Relaxed structures: Hf2SeSF4

Shear strain was applied to Hf2SeSF4 between [001] and [110]. The strain is the decrease of the right angle between them, in hundredths of a radian. Only the atoms relaxed in the strained cells.

Hf2SeSF4 (P4/mmm), relaxed in PBE (VASP):
{"group": "P4/mmm", "cell": {"a": 4.152, "c": 19.879}, "sites": [["F", "2e", 0, 0.5, 0.5], ["F", "2f", 0, 0.5, 0], ["F", "4i", 0, 0.5, 0.2564], ["Hf", "1c", 0.5, 0.5, 0], ["Hf", "1d", 0.5, 0.5, 0.5], ["Hf", "2h", 0.5, 0.5, 0.2564], ["S", "2h", 0.5, 0.5, 0.3781], ["Se", "2h", 0.5, 0.5, 0.1281]]}

Hf2SeSF4 (P4/mmm), +1.8% shear strain between [001] and [110], relaxed in PBE (VASP):
{"group": "C2/m", "cell": {"a": 5.872, "b": 5.872, "c": 19.88, "beta": 91.03}, "sites": [["F", "4e", 0.25, 0.25, 0], ["F", "4f", 0.25, 0.25, 0.5], ["F", "8j", 0.2498, 0.25, 0.2564], ["Hf", "2b", 0, 0.5, 0], ["Hf", "2d", 0, 0.5, 0.5], ["Hf", "4i", 0.0002, 0.5, 0.7436], ["S", "4i", 0.0001, 0.5, 0.6219], ["Se", "4i", 0, 0.5, 0.8719]]}

Hf2SeSF4 (P4/mmm), +3.6% shear strain between [001] and [110], relaxed in PBE (VASP):
{"group": "C2/m", "cell": {"a": 5.873, "b": 5.872, "c": 19.883, "beta": 92.06}, "sites": [["F", "4e", 0.25, 0.25, 0], ["F", "4f", 0.25, 0.25, 0.5], ["F", "8j", 0.2497, 0.2501, 0.7564], ["Hf", "2b", 0, 0.5, 0], ["Hf", "2d", 0, 0.5, 0.5], ["Hf", "4i", 0.0004, 0.5, 0.2436], ["S", "4i", 0.0001, 0.5, 0.1219], ["Se", "4i", 0.0001, 0.5, 0.3719]]}

Hf2SeSF4 (P4/mmm), +5.4% shear strain between [001] and [110], relaxed in PBE (VASP):
{"group": "C2/m", "cell": {"a": 5.874, "b": 5.872, "c": 19.887, "beta": 93.09}, "sites": [["F", "4e", 0.25, 0.25, 0], ["F", "4f", 0.25, 0.25, 0.5], ["F", "8j", 0.2494, 0.2501, 0.7564], ["Hf", "2b", 0, 0.5, 0], ["Hf", "2d", 0, 0.5, 0.5], ["Hf", "4i", 0.0008, 0.5, 0.2436], ["S", "4i", 0.0003, 0.5, 0.1219], ["Se", "4i", 0.0002, 0.5, 0.3719]]}
